Relaxed surfaces of Sc5As2S (Pnma)

Miller indices refer to the conventional cell with roughly a = 10.7 Å, b = 8.0 Å, c = 7.1 Å. A slab's termination, or an adsorbate's site, needn't be the most stable one. Unless it was free, the lattice is the bulk crystal's, which may come from another functional.

A (321) slab (40 As, 20 S and 100 Sc atoms), relaxed in r2SCAN:
160
Lattice="15.1173 0 0 -2.5778 16.1134 0 0 0 27.8597" pbc="T T F"
S 4.857 0.243 7.437
Sc 5.545 2.614 7.801
S 10.605 8.893 7.847
Sc 1.432 14.104 8.196
Sc 6.588 13.113 8.507
Sc 7.758 5.052 8.62
Sc 10.246 0.487 8.743
As 1.038 1.671 8.732
Sc 9.594 11.179 8.733
Sc 11.43 6.634 8.77
As -0.146 9.581 8.836
Sc 2.081 11.117 8.77
As 11.959 12.511 8.805
Sc 10.635 3.603 8.946
As 13.171 4.535 8.871
As 8.058 2.353 8.973
Sc -2.12 15.051 9.035
Sc 4.229 15.89 8.964
Sc 2.846 3.687 9.062
As 5.153 5.143 9.058
Sc 5.463 8.008 9.106
As 6.94 10.426 9.058
As 3.889 13.189 9.128
Sc 9.75 14.256 9.149
Sc -0.618 6.942 9.276
Sc 8.686 8.157 9.285
Sc 13.362 1.572 9.49
Sc 12.263 9.683 9.561
Sc 3.736 0.763 9.731
Sc -0.609 12.158 9.938
S 1.541 5.882 9.965
S 9.491 5.824 10.216
Sc 2.233 8.371 10.196
S -0.002 14.6 10.23
S 7.45 14.62 10.291
Sc 0.16 3.817 10.616
Sc 4.578 10.899 10.621
Sc 5.862 3 10.808
As 11.158 2.093 11.22
Sc 7.059 6.379 11.222
As 12.741 7.544 11.242
Sc 8.054 12.342 11.217
As 11.427 15.467 11.228
As 9.913 10.087 11.342
Sc 2.154 13.804 11.306
Sc 8.646 0.929 11.372
Sc 1.067 1.046 11.363
Sc 3.574 5.682 11.433
As 5.979 0.246 11.525
Sc 12.244 4.655 11.49
Sc 11.178 12.621 11.5
Sc 7.225 9.321 11.597
Sc -0.321 9.386 11.568
As 1.959 10.972 11.598
Sc 5.313 13.978 11.574
As 3.114 2.898 11.683
Sc 8.882 3.886 11.714
As 4.705 8.192 11.685
Sc 8.798 15.475 12.116
Sc 10.067 7.366 12.151
Sc 0.491 6.563 12.303
S -1.723 11.667 12.303
Sc -1.152 14.221 12.516
S 5.967 11.643 12.58
Sc 13.673 1.913 12.684
S 6.57 4.409 12.812
S 14.283 4.424 12.912
Sc 3.723 0.651 13.18
Sc 12.066 9.58 13.223
Sc 2.479 8.766 13.331
Sc 3.615 12.161 13.584
As 9.428 13.234 13.636
Sc 7.249 2.082 13.733
Sc 1.349 3.482 13.849
As 10.648 5.095 13.781
As 6.501 15.873 13.814
Sc 5.339 6.74 13.906
Sc 12.85 6.751 13.877
As 7.869 7.877 13.857
Sc 0.175 11.47 13.897
Sc 10.403 2.294 14.011
As 2.673 6.017 14.045
Sc 8.999 10.42 13.963
As 1.305 14.013 14.003
Sc 3.835 15.15 13.954
Sc 11.442 15.139 13.983
As 1.104 0.681 14.079
Sc 4.503 3.694 14.127
As -0.254 8.656 14.223
Sc 5.559 9.728 14.275
Sc 6.695 13.124 14.529
Sc 12.225 12.309 14.637
Sc 8.029 5.125 14.68
S 12.586 1.352 14.947
S 5.182 1.367 15.048
Sc 13.196 3.864 15.175
Sc 10.327 7.669 15.344
S 3.207 10.246 15.28
S 10.897 10.223 15.557
Sc 8.683 15.326 15.556
Sc 0.376 6.415 15.744
Sc -0.893 14.524 15.709
Sc 2.87 1.89 16.146
As 8.638 2.879 16.176
As 4.469 13.698 16.175
As 5.773 5.531 16.334
Sc 3.862 7.912 16.286
As 7.215 10.917 16.262
Sc 9.495 12.504 16.292
Sc 1.949 12.569 16.263
Sc 8.178 0.095 16.426
Sc 14.625 1.122 16.37
Sc 13.113 9.269 16.36
Sc 10.685 4.73 16.497
Sc 3.106 4.848 16.487
As -0.739 11.803 16.518
As 0.594 3.684 16.639
As 12.865 6.423 16.632
Sc 7.02 8.086 16.553
Sc 1.12 9.548 16.643
As 11.55 14.346 16.617
Sc 2.115 15.511 16.638
Sc 5.89 2.776 17.052
Sc 11.592 1.959 17.244
Sc 4.596 10.991 17.239
S 1.724 7.27 17.568
S 9.176 7.29 17.629
S -0.316 16.066 17.644
Sc 6.941 13.519 17.664
Sc 9.783 9.731 17.921
S 7.633 16.008 17.895
Sc 8.016 5.014 18.128
Sc 12.028 12.207 18.299
Sc 13.507 4.204 18.369
Sc 0.488 13.733 18.574
Sc 9.792 14.948 18.584
Sc -0.576 7.634 18.711
As 5.285 8.701 18.732
As 6.599 0.633 18.801
Sc 8.906 2.09 18.798
Sc 11.294 6.839 18.824
As 2.235 11.464 18.802
Sc 3.711 13.882 18.754
Sc 1.117 2.173 18.913
As 3.693 3.424 18.887
Sc 4.946 6 18.896
As 13.698 1.241 18.989
As 9.32 12.309 19.024
As 10.714 4.105 19.128
Sc 1.506 5.29 19.117
As 12.333 9.378 19.055
Sc -0.42 10.71 19.126
Sc 7.093 10.773 19.09
Sc -2.256 15.255 19.089
Sc 3.994 0.724 19.239
Sc 2.586 8.777 19.353
Sc 7.742 7.786 19.664
S -1.431 12.997 20.013
Sc 6.207 3.162 20.059
S 6.895 5.534 20.423

A (401) slab (40 As, 20 S and 100 Sc atoms), relaxed in r2SCAN with the first 51 atoms held:
160
Lattice="7.9236 0 0 0 30.4777 0 0 0 27.2151" pbc="T T F"
Sc 4.336 4.348 11.37
Sc 7.549 4.348 11.37
Sc 1.981 6.478 11.364
Sc 1.981 15.391 11.399
Sc 0.374 23.443 11.495
Sc 3.588 23.443 11.495
As 4.023 26.385 11.578
As 7.863 26.385 11.578
Sc 5.943 11.705 11.727
Sc 1.981 11.814 11.779
As 0.061 30.308 11.879
As 3.901 30.308 11.879
S 1.981 3.755 12.24
Sc 1.981 18.781 12.467
Sc 5.943 18.374 12.605
S 5.943 2.922 12.832
As 4.023 6.847 13.193
As 7.863 6.847 13.193
Sc 5.943 25.341 13.293
Sc 1.981 25.45 13.345
As 0.061 10.77 13.494
As 3.901 10.77 13.494
Sc 4.336 13.711 13.577
Sc 7.549 13.711 13.577
Sc 5.943 0.199 13.708
Sc 0.374 2.33 13.702
Sc 3.588 2.33 13.702
S 5.943 15.747 13.739
Sc 5.943 21.763 13.673
Sc 5.943 8.762 13.797
S 1.981 14.73 13.842
Sc 1.981 21.716 13.784
Sc 1.981 8.714 13.908
Sc 4.336 28.148 13.878
Sc 7.549 28.148 13.878
Sc 1.981 30.279 13.872
Sc 0.374 16.766 14.004
Sc 3.588 16.766 14.004
As 4.023 19.708 14.087
As 7.863 19.708 14.087
Sc 5.943 5.028 14.235
Sc 1.981 5.137 14.287
As 0.061 23.63 14.387
As 3.901 23.63 14.387
S 1.981 27.556 14.748
Sc 1.981 12.104 14.975
Sc 5.943 11.696 15.114
S 5.943 26.723 15.34
As 4.023 0.17 15.702
As 7.863 0.17 15.702
Sc 5.943 18.664 15.801
Sc 1.981 1.66 7.486
Sc 5.943 1.117 7.61
S 5.943 16.062 8.167
S 5.943 28.936 8.329
Sc 5.943 8.204 8.395
As 3.985 20.195 8.373
As 7.9 20.195 8.373
Sc 1.981 8.217 8.561
As 0.025 24.098 8.607
As 3.937 24.098 8.607
Sc 5.943 13.549 8.671
Sc 0.437 15.79 8.72
Sc 3.525 15.79 8.72
Sc 5.943 22.051 8.665
Sc 4.336 26.969 8.668
Sc 7.55 26.969 8.668
S 1.981 27.972 8.663
Sc 5.943 4.554 8.82
Sc 1.981 13.15 8.774
Sc 1.981 22.061 8.83
Sc 1.981 4.541 8.874
Sc 4.384 11.01 8.953
Sc 7.501 11.01 8.953
Sc 0.318 30.094 9.04
Sc 3.644 30.094 9.04
As 4.019 2.551 9.071
As 7.866 2.551 9.071
Sc 5.943 18.481 9.175
Sc 1.981 18.567 9.166
As 0.028 6.446 9.336
As 3.934 6.446 9.336
S 1.981 10.465 9.679
Sc 1.981 25.379 9.864
Sc 5.943 24.963 10.158
S 5.943 9.48 10.493
As 4.001 13.517 10.647
As 7.885 13.517 10.647
Sc 5.943 1.559 10.783
Sc 1.981 1.622 10.85
As 0.069 17.463 11.008
As 3.893 17.463 11.008
Sc 4.29 20.365 11.104
Sc 7.595 20.365 11.104
Sc 5.943 28.444 11.056
Sc 5.943 6.879 11.205
Sc 0.415 8.994 11.186
Sc 3.547 8.994 11.186
Sc 5.943 15.471 11.213
S 5.943 22.329 11.186
Sc 1.981 28.398 11.198
S 1.981 21.453 11.327
Sc 1.981 18.757 15.863
As 0.016 4.04 16.019
As 3.946 4.04 16.019
Sc 4.229 7.018 16.031
Sc 7.656 7.018 16.031
S 5.943 8.957 16.245
Sc 5.943 15.11 16.179
Sc 5.943 24.046 16.241
Sc 0.364 26.131 16.189
Sc 3.598 26.131 16.189
S 1.981 8.227 16.408
Sc 1.981 15.015 16.367
Sc 4.376 21.504 16.393
Sc 7.51 21.504 16.393
Sc 1.981 23.616 16.388
Sc 1.981 2.014 16.539
Sc 0.303 10.126 16.472
Sc 3.659 10.126 16.472
Sc 5.943 2.039 16.601
As 4.032 13.024 16.572
As 7.853 13.024 16.572
Sc 5.943 28.822 16.709
Sc 1.981 28.869 16.828
As 0.038 16.967 16.938
As 3.924 16.967 16.938
S 1.981 21.002 17.087
Sc 1.981 5.414 17.497
Sc 5.943 5.238 17.609
S 5.943 20.024 17.896
As 3.998 24.071 18.262
As 7.887 24.071 18.262
Sc 5.943 11.92 18.416
Sc 1.981 12.008 18.396
As 0 27.884 18.429
As 3.961 27.884 18.429
Sc 4.036 0.185 18.56
Sc 7.849 0.185 18.56
Sc 0.422 19.484 18.633
Sc 3.539 19.484 18.633
Sc 5.943 8.429 18.748
Sc 5.943 26.048 18.72
Sc 5.943 17.34 18.811
Sc 1.981 25.995 18.768
Sc 0.082 3.336 18.851
Sc 3.88 3.336 18.851
Sc 1.981 8.418 18.918
Sc 4.399 14.697 18.856
Sc 7.487 14.697 18.856
Sc 1.981 16.939 18.914
As 3.987 6.383 18.958
As 7.898 6.383 18.958
Sc 5.943 22.278 19.018
S 1.981 1.608 19.192
As 0.025 10.281 19.202
As 3.937 10.281 19.202
Sc 1.981 22.286 19.183
S 5.943 1.747 19.25
S 1.981 14.422 19.413

A (210) slab (24 As, 12 S and 60 Sc atoms), relaxed in r2SCAN:
96
Lattice="7.1327 0 0 0 19.1313 0 0 0 26.91" pbc="T T F"
As 3.948 7.245 7.511
As 6.752 16.81 7.511
Sc 5.852 2.809 7.603
Sc 4.847 12.374 7.603
Sc 0.868 0.16 7.658
S 0.435 4.775 7.703
Sc 2.699 9.725 7.658
S 3.131 14.34 7.703
Sc 3.145 4.6 7.808
Sc 0.422 14.166 7.808
As 3.105 1.894 8.249
Sc 5.924 9.285 8.243
As 0.462 11.46 8.249
Sc 4.775 18.85 8.243
Sc 1.355 6.948 8.733
Sc 2.211 16.513 8.733
Sc 5.68 5.546 9.326
Sc 5.019 15.112 9.326
As 6.636 1.089 9.805
Sc 1.049 3.372 9.786
As 4.063 10.655 9.805
Sc 2.517 12.937 9.786
S 6.539 7.834 10.221
Sc 3.742 7.926 10.173
S 4.16 17.399 10.221
Sc 6.957 17.492 10.173
Sc 2.277 0.08 10.381
Sc 1.289 9.646 10.381
Sc 4.541 2.855 10.502
As 3.008 5.257 10.545
Sc 6.158 12.42 10.502
As 0.558 14.822 10.545
As 6.584 4.256 11.868
Sc 0.95 6.699 11.926
As 4.115 13.822 11.868
Sc 2.616 16.265 11.926
Sc 5.76 9.471 12.056
Sc 4.939 19.036 12.056
S 3.074 1.713 12.236
S 0.492 11.279 12.236
Sc 0.253 1.641 12.385
Sc 3.313 11.207 12.385
Sc 4.614 6.178 12.654
Sc 6.085 15.744 12.654
As 3.024 8.472 12.764
As 0.542 18.038 12.764
Sc 2.203 4.002 13.05
Sc 1.363 13.567 13.05
Sc 4.929 2.562 13.86
Sc 5.77 12.127 13.86
As 6.59 7.657 14.146
As 4.109 17.222 14.146
Sc 2.519 0.385 14.256
Sc 1.047 9.951 14.256
Sc 6.88 4.922 14.525
Sc 3.82 14.488 14.525
S 4.059 4.85 14.674
S 6.64 14.416 14.674
Sc 2.194 6.658 14.854
Sc 1.372 16.224 14.854
As 0.548 2.307 15.042
Sc 4.517 9.43 14.984
As 3.018 11.873 15.042
Sc 6.183 18.996 14.984
As 4.125 1.307 16.365
Sc 2.592 3.709 16.408
As 6.574 10.872 16.365
Sc 0.975 13.274 16.408
Sc 4.855 6.483 16.529
Sc 5.844 16.049 16.529
Sc 0.176 8.203 16.737
S 2.973 8.295 16.689
Sc 3.39 17.768 16.737
S 0.594 17.861 16.689
Sc 6.083 3.192 17.124
As 0.496 5.474 17.105
Sc 4.616 12.757 17.124
As 3.07 15.04 17.105
Sc 1.453 1.017 17.584
Sc 2.114 10.583 17.584
Sc 4.921 9.181 18.177
Sc 5.778 18.747 18.177
As 4.028 4.669 18.661
Sc 2.358 6.844 18.667
As 6.671 14.235 18.661
Sc 1.209 16.41 18.667
Sc 3.988 1.963 19.102
Sc 6.711 11.529 19.102
S 6.698 1.789 19.207
S 4.002 11.355 19.207
Sc 1.28 3.755 19.307
Sc 6.265 6.404 19.252
Sc 2.286 13.32 19.307
Sc 4.434 15.969 19.252
As 0.381 8.884 19.399
As 3.185 18.45 19.399

A (221) slab (32 As, 16 S and 80 Sc atoms), relaxed in r2SCAN:
128
Lattice="13.3288 0 0 4.7104 15.6237 0 0 0 26.3523" pbc="T T F"
S 3.663 6.297 7.518
Sc 12.997 13.726 7.517
As 10.425 12.845 7.65
As 7.903 4.906 7.757
As 4.245 1.173 8.2
As 6.662 8.88 8.16
Sc 8.778 10.606 8.202
Sc 6.532 2.707 8.352
Sc 3.563 3.84 8.363
Sc 12.317 10.756 8.391
S 8.187 0.784 8.5
Sc 3.975 8.774 8.518
S 10.574 8.915 8.533
Sc 4.569 14.481 8.534
Sc 9.704 2.913 8.616
Sc 15.381 11.967 8.692
Sc 1.617 1.446 8.799
Sc 12.988 4.046 8.909
Sc 5.753 6.179 8.896
Sc 8.88 7.173 8.881
Sc 5.555 11.456 8.856
Sc 7.974 14.049 8.862
Sc 1.949 6.414 9.331
As 14.579 9.288 9.313
As 12.175 1.475 9.351
Sc 10.891 15.156 9.529
Sc 12.335 7.573 9.718
Sc 14.764 15.267 9.723
As 10.859 5.22 10.003
As 13.23 13.009 10.135
S 1.769 3.953 10.178
Sc 10.579 12.304 10.288
S 17.082 12.916 10.35
As 5.518 3.981 10.533
Sc 8.175 4.65 10.499
As 7.92 11.673 10.52
Sc 3.999 1.555 10.938
Sc 6.496 9.226 10.921
As 4.216 7.53 11.046
As 6.598 15.38 10.96
Sc 7.933 1.736 11.06
Sc 3.566 10.409 11.148
Sc 9.903 9.38 11.227
S 8.193 7.378 11.388
Sc 10.832 2.866 11.547
Sc 13.057 10.619 11.504
Sc 13.409 5.402 11.612
Sc 17.243 15.408 11.59
Sc 0.709 2.354 11.826
Sc 14.918 8.005 11.808
Sc 5.729 12.781 11.836
Sc 3.311 4.943 11.934
S 5.931 0.371 11.954
Sc 8.95 14.046 11.952
Sc 15.271 12.975 12.18
As 9.933 0.278 12.39
As 12.2 8.022 12.402
Sc 6.216 6.015 12.538
Sc 12.352 14.194 12.537
Sc 10.071 6.227 12.551
As 10.957 11.769 12.923
S 15.064 10.513 12.992
Sc 5.855 3.095 13.115
As 8.517 3.87 13.058
Sc 8.276 11.213 13.238
As 5.614 10.438 13.294
As 3.175 2.539 13.43
S 12.395 3.795 13.361
Sc 1.779 0.114 13.816
Sc 4.06 8.081 13.802
Sc 7.915 8.292 13.814
As 1.931 6.285 13.95
As 17.526 14.03 13.963
Sc 12.189 1.333 14.172
Sc 5.182 0.262 14.4
Sc 10.82 9.365 14.419
S 8.201 13.937 14.399
Sc 8.402 1.527 14.516
Sc 12.542 6.302 14.545
Sc 13.422 11.953 14.526
Sc 14.051 8.906 14.74
Sc 14.403 3.689 14.848
Sc 16.627 11.441 14.805
Sc 14.927 14.523 14.763
S 5.938 6.93 14.964
Sc 4.228 4.928 15.126
Sc 10.565 3.899 15.204
As 9.915 6.778 15.307
Sc 6.199 12.571 15.292
Sc 7.635 5.082 15.431
Sc 10.132 12.752 15.415
As 12.244 14.551 15.393
As 6.211 2.635 15.832
As 8.613 10.327 15.819
Sc 5.956 9.657 15.853
S 10.378 1.391 16.002
Sc 3.552 2.004 16.064
As 0.901 1.298 16.217
S 12.362 10.355 16.174
As 3.272 9.087 16.349
Sc 15.125 6.735 16.634
Sc 17.407 14.664 16.629
Sc 7.95 14.775 16.823
As 12.881 5.02 17.04
Sc 12.182 7.894 17.021
As 15.285 12.833 17.002
Sc 14.472 10.261 17.443
Sc 6.157 0.259 17.491
Sc 8.576 2.851 17.496
Sc 5.251 7.135 17.471
Sc 8.378 8.129 17.456
Sc 12.514 12.861 17.554
Sc 12.079 2.34 17.66
Sc 4.427 11.395 17.736
S 3.557 5.393 17.819
Sc 10.156 5.533 17.834
Sc 14.272 15.451 17.819
S 5.944 13.523 17.852
Sc 1.814 3.552 17.961
Sc 10.568 10.468 17.989
Sc 7.599 11.6 18
Sc 5.353 3.701 18.15
As 7.469 5.428 18.192
As 9.887 13.134 18.153
As 6.228 9.402 18.595
As 3.706 1.462 18.703
Sc 1.134 0.582 18.836
S 10.468 8.011 18.835

A (111) slab (24 As, 12 S and 60 Sc atoms), relaxed in r2SCAN with the first 36 atoms held:
96
Lattice="10.6611 0 0 4.7721 11.9572 0 0 0 29.0707" pbc="T T F"
S 11.244 1.717 11.752
As 9.714 5.345 12.038
Sc 6.902 4.932 12.117
Sc 5.957 8.15 12.202
Sc 3.588 6.158 12.904
Sc 13.303 9.375 12.989
As 10.491 8.962 13.068
S 4.189 0.633 13.354
Sc 7.972 10.263 13.428
Sc 9.333 0.652 13.595
As 7.419 2.646 13.751
As 5.161 10.451 13.804
Sc 11.431 6.489 13.881
Sc 11.287 11.632 13.924
Sc 1.758 1.278 14.007
Sc 4.572 2.976 14.037
S 5.914 6.286 14.012
Sc 8.345 7.197 14.129
Sc 9.903 3.706 14.399
As 2.088 4.134 14.487
As 13.345 7.823 15.37
Sc 5.53 8.251 15.459
Sc 7.088 4.761 15.729
S 9.519 5.671 15.846
Sc 10.861 8.982 15.821
Sc 4.146 0.325 15.934
Sc 13.675 10.679 15.851
Sc 4.002 5.468 15.976
As 10.273 1.507 16.054
As 8.015 9.312 16.107
Sc 6.1 11.305 16.263
Sc 7.461 1.695 16.43
S 11.244 11.324 16.504
As 4.942 2.995 16.79
Sc 2.13 2.582 16.869
Sc 11.846 5.8 16.953
Sc 10.743 10.812 7.489
Sc 7.504 11.546 8.342
As 4.652 11.405 8.356
S 8.899 3.038 8.548
Sc 8.777 8.627 8.533
S 11.267 8.722 8.693
Sc 3.43 3.068 8.767
Sc 8.079 0.713 8.9
As 5.219 0.972 9.005
As 12.23 4.954 9.007
Sc 5.721 8.96 8.974
Sc 11.244 2.126 9.16
Sc 6.529 3.692 9.257
Sc 9.57 5.263 9.366
Sc 13.39 9.746 9.405
As 6.932 6.5 9.575
Sc 4.141 5.967 9.657
Sc 10.381 10.489 10.562
As 7.543 10.146 10.674
Sc 11.776 7.233 10.764
Sc 3.044 1.106 11.102
S 3.626 7.967 11.058
Sc 5.049 11.328 11.104
Sc 8.928 2.715 11.216
As 4.38 3.853 11.331
Sc 8.719 7.765 11.343
As 12.8 11.633 11.406
Sc 6.119 1.696 11.515
Sc 12.22 4.064 11.655
Sc 9.481 3.813 17.699
As 5.749 6.569 17.797
Sc 8.564 7.022 17.773
S 4.244 10.201 18.064
Sc 3.222 7.898 18.163
Sc 9.341 10.266 18.314
As 2.676 0.33 18.465
As 11.088 8.134 18.517
Sc 6.554 9.234 18.661
Sc 12.448 10.806 18.731
Sc 10.468 0.591 18.774
Sc 6.655 4.048 18.82
S 11.787 3.963 18.811
Sc 3.541 4.888 18.907
As 8.003 1.71 19.177
Sc 5.126 1.322 19.253
As 8.567 5.492 20.181
Sc 11.306 6.012 20.162
Sc 2.274 2.349 20.433
Sc 5.929 6.689 20.507
S 4.695 3.405 20.557
Sc 8.984 8.289 20.587
Sc 9.818 3.081 20.683
Sc 4.279 9.808 20.68
As 3.261 7.002 20.813
As 10.357 11.017 20.813
Sc 7.54 11.24 20.952
Sc 12.09 8.901 21.111
S 6.625 8.934 21.319
Sc 8.25 0.163 21.384
As 0.31 0.685 21.487

A (401) slab (40 As, 20 S and 100 Sc atoms), relaxed in r2SCAN:
160
Lattice="7.9236 0 0 0 30.4777 0 0 0 27.3027" pbc="T T F"
Sc 5.943 1.246 7.547
S 5.943 16.082 8.097
S 5.943 29.029 8.119
Sc 5.943 8.145 8.232
As 3.982 20.191 8.335
As 7.903 20.191 8.335
Sc 1.981 8.132 8.359
S 1.981 28.223 8.36
Sc 5.943 13.541 8.481
As 0.021 24.072 8.522
As 3.94 24.072 8.522
Sc 4.288 27.074 8.538
Sc 7.598 27.074 8.538
Sc 1.981 4.428 8.65
Sc 5.943 4.49 8.639
Sc 1.981 13.151 8.554
Sc 0.446 15.804 8.62
Sc 3.516 15.804 8.62
Sc 5.943 22.042 8.613
Sc 4.393 10.972 8.761
Sc 7.492 10.972 8.761
Sc 1.981 22.047 8.792
As 3.982 2.492 8.9
As 7.903 2.492 8.9
Sc 0.217 30.147 8.989
Sc 3.745 30.147 8.989
As 0.039 6.355 9.135
As 3.923 6.355 9.135
Sc 5.943 18.48 9.141
Sc 1.981 18.561 9.124
S 1.981 10.412 9.424
Sc 1.981 25.315 9.771
Sc 5.943 25.057 9.979
S 5.943 9.422 10.339
As 3.984 13.508 10.458
As 7.901 13.508 10.458
Sc 1.981 1.621 10.732
Sc 5.943 1.562 10.654
As 0.087 17.457 10.948
As 3.875 17.457 10.948
Sc 5.943 28.474 10.867
Sc 5.943 6.806 11.02
Sc 0.427 8.935 10.964
Sc 3.535 8.935 10.964
Sc 5.943 15.461 11.01
Sc 1.981 28.475 10.954
Sc 1.981 6.394 11.15
Sc 4.254 20.348 11.069
Sc 7.631 20.348 11.069
S 5.943 22.249 11.127
Sc 4.291 4.305 11.221
Sc 7.595 4.305 11.221
Sc 1.981 15.355 11.303
S 1.981 21.541 11.31
Sc 0.278 23.479 11.446
Sc 3.683 23.479 11.446
As 3.976 26.45 11.403
As 7.909 26.45 11.403
Sc 5.943 11.708 11.504
Sc 1.981 11.772 11.514
As 0.039 30.327 11.758
As 3.923 30.327 11.758
S 1.981 3.658 12.185
Sc 1.981 18.779 12.466
Sc 5.943 18.307 12.558
S 5.943 2.933 12.69
As 4.005 6.785 13.01
As 7.88 6.785 13.01
Sc 5.943 25.387 13.149
Sc 1.981 25.483 13.202
As 0.077 10.751 13.281
As 3.885 10.751 13.281
Sc 4.316 13.713 13.358
Sc 7.569 13.713 13.358
Sc 5.943 8.748 13.516
S 5.943 15.716 13.521
Sc 5.943 0.202 13.599
Sc 0.334 2.311 13.626
Sc 3.628 2.311 13.626
Sc 5.943 21.778 13.63
Sc 1.981 8.699 13.672
Sc 4.296 28.167 13.677
Sc 7.59 28.167 13.677
Sc 1.981 30.275 13.704
S 1.981 14.762 13.782
Sc 1.981 21.729 13.787
Sc 0.354 16.765 13.945
Sc 3.608 16.765 13.945
As 4.039 19.726 14.021
As 7.846 19.726 14.021
Sc 5.943 4.995 14.101
Sc 1.981 5.09 14.154
As 0.043 23.693 14.293
As 3.918 23.693 14.293
S 1.981 27.545 14.612
Sc 1.981 12.17 14.745
Sc 5.943 11.699 14.837
S 5.943 26.82 15.117
As 4.001 0.151 15.545
As 7.885 0.151 15.545
Sc 5.943 18.705 15.788
Sc 1.981 18.77 15.799
As 0.014 4.028 15.899
As 3.947 4.028 15.899
Sc 4.24 6.999 15.856
Sc 7.645 6.999 15.856
S 5.943 8.937 15.993
Sc 5.943 15.123 16
Sc 0.329 26.172 16.081
Sc 3.633 26.172 16.081
S 1.981 8.229 16.175
Sc 0.293 10.129 16.234
Sc 3.669 10.129 16.234
Sc 5.943 24.084 16.153
Sc 5.943 2.003 16.348
Sc 1.981 15.016 16.293
Sc 4.388 21.542 16.338
Sc 7.497 21.542 16.338
Sc 1.981 23.672 16.283
Sc 1.981 2.003 16.436
As 4.049 13.021 16.355
As 7.837 13.021 16.355
Sc 1.981 28.915 16.649
Sc 5.943 28.857 16.571
As 0.022 16.969 16.845
As 3.939 16.969 16.845
S 1.981 21.056 16.964
Sc 1.981 5.42 17.324
Sc 5.943 5.163 17.532
S 5.943 20.066 17.879
Sc 5.943 11.917 18.178
Sc 1.981 11.998 18.162
As 4.001 24.123 18.167
As 7.884 24.123 18.167
Sc 4.178 0.33 18.314
Sc 7.707 0.33 18.314
As 0.02 27.986 18.403
As 3.942 27.986 18.403
Sc 5.943 8.431 18.511
Sc 0.431 19.506 18.541
Sc 3.531 19.506 18.541
Sc 1.981 8.436 18.69
Sc 4.408 14.674 18.683
Sc 7.478 14.674 18.683
Sc 5.943 17.327 18.749
Sc 1.981 25.988 18.664
Sc 5.943 26.05 18.653
Sc 0.326 3.403 18.765
Sc 3.636 3.403 18.765
As 3.983 6.405 18.78
As 7.902 6.405 18.78
Sc 1.981 16.936 18.822
S 5.943 2.255 18.943
Sc 5.943 22.346 18.944
As 0.02 10.287 18.968
As 3.941 10.287 18.968
Sc 1.981 22.333 19.071
S 1.981 1.449 19.184
S 1.981 14.396 19.205
Sc 1.981 29.232 19.756

A (301) slab (32 As, 16 S and 80 Sc atoms), relaxed in r2SCAN with the first 49 atoms held:
128
Lattice="7.9236 0 0 0 23.9323 0 0 0 27.2122" pbc="T T F"
Sc 4.336 10.447 11.307
Sc 7.549 10.447 11.307
Sc 5.943 4.076 11.772
Sc 1.981 4.041 11.888
S 1.981 9.949 12.235
As 0.061 6.008 12.287
As 3.901 6.008 12.287
As 4.023 2.076 12.4
As 7.863 2.076 12.4
Sc 4.336 19.991 12.521
Sc 7.549 19.991 12.521
S 5.943 22.033 12.468
Sc 0.374 23.074 12.625
Sc 3.588 23.074 12.625
As 0.061 17.057 12.746
As 3.901 17.057 12.746
S 1.981 21.032 12.678
S 5.943 9.183 12.911
As 4.023 13.124 12.859
As 7.863 13.124 12.859
Sc 5.943 15.092 13.258
Sc 1.981 15.056 13.374
Sc 0.374 8.685 13.839
Sc 3.588 8.685 13.839
Sc 5.943 6.567 14.068
Sc 5.943 11.424 14.086
Sc 1.981 11.538 14.126
Sc 1.981 18.539 14.08
Sc 5.943 1.217 14.214
Sc 1.981 1.331 14.255
Sc 1.981 6.188 14.273
Sc 5.943 18.148 14.261
Sc 4.336 4.07 14.502
Sc 7.549 4.07 14.502
Sc 5.943 21.631 14.967
Sc 1.981 21.595 15.082
S 1.981 3.572 15.429
As 0.061 23.563 15.481
As 3.901 23.563 15.481
As 4.023 19.631 15.594
As 7.863 19.631 15.594
Sc 4.336 13.614 15.715
Sc 7.549 13.614 15.715
S 5.943 15.655 15.663
Sc 0.374 16.696 15.82
Sc 3.588 16.696 15.82
As 0.061 10.679 15.941
As 3.901 10.679 15.941
S 1.981 14.655 15.872
Sc 0.342 21.58 7.474
Sc 3.62 21.58 7.474
Sc 5.943 19.37 7.582
Sc 1.981 7.378 7.723
Sc 1.981 18.995 7.732
Sc 1.981 0.253 7.809
Sc 5.943 6.836 7.926
Sc 5.943 13.997 7.948
Sc 5.943 23.868 7.869
Sc 1.981 13.99 8.095
Sc 4.377 16.859 8.213
Sc 7.508 16.859 8.213
Sc 5.943 10.387 8.745
Sc 1.981 10.378 8.781
S 5.943 4.372 9.005
S 1.981 16.334 8.961
As 0.021 12.324 9.053
As 3.941 12.324 9.053
As 4.02 8.421 9.208
As 7.866 8.421 9.208
Sc 4.371 2.362 9.397
Sc 7.514 2.362 9.397
S 1.981 3.394 9.353
Sc 0.347 5.517 9.507
Sc 3.614 5.517 9.507
As 3.993 19.486 9.608
As 7.893 19.486 9.608
As 0.078 23.407 9.655
As 3.884 23.407 9.655
S 5.943 15.489 9.893
Sc 5.943 21.429 10.043
Sc 1.981 21.415 10.18
Sc 0.416 15.046 10.631
Sc 3.546 15.046 10.631
Sc 1.981 1.002 10.926
Sc 5.943 12.952 10.879
Sc 5.943 17.839 10.888
Sc 1.981 17.909 10.881
Sc 5.943 7.617 11.018
Sc 1.981 12.528 11.046
Sc 5.943 0.562 11.139
Sc 1.981 7.698 11.082
S 5.943 2.813 16.072
As 4.012 6.777 16.077
As 7.874 6.777 16.077
Sc 1.981 8.692 16.693
Sc 5.943 8.719 16.749
Sc 0.363 2.349 16.982
Sc 3.599 2.349 16.982
Sc 5.943 0.269 17.235
Sc 5.943 5.041 17.233
Sc 1.981 12.182 17.273
Sc 1.981 5.105 17.363
Sc 5.943 11.965 17.431
Sc 1.981 18.774 17.51
Sc 5.943 18.664 17.63
Sc 1.981 23.782 17.581
Sc 4.388 21.64 17.825
Sc 7.497 21.64 17.825
S 1.981 21.293 18.1
Sc 5.943 15.234 18.219
Sc 1.981 15.235 18.381
As 0.038 17.098 18.49
As 3.924 17.098 18.49
As 3.99 13.224 18.68
As 7.896 13.224 18.68
Sc 4.052 7.069 18.895
Sc 7.834 7.069 18.895
Sc 0.099 10.239 18.857
Sc 3.863 10.239 18.857
As 4.046 0.575 19.14
As 7.839 0.575 19.14
As 3.965 4.297 19.061
As 7.921 4.297 19.061
S 5.943 20.476 19.321
S 1.981 8.539 19.369
S 5.943 8.714 19.416
Sc 1.981 2.421 19.579
Sc 5.943 2.482 19.562
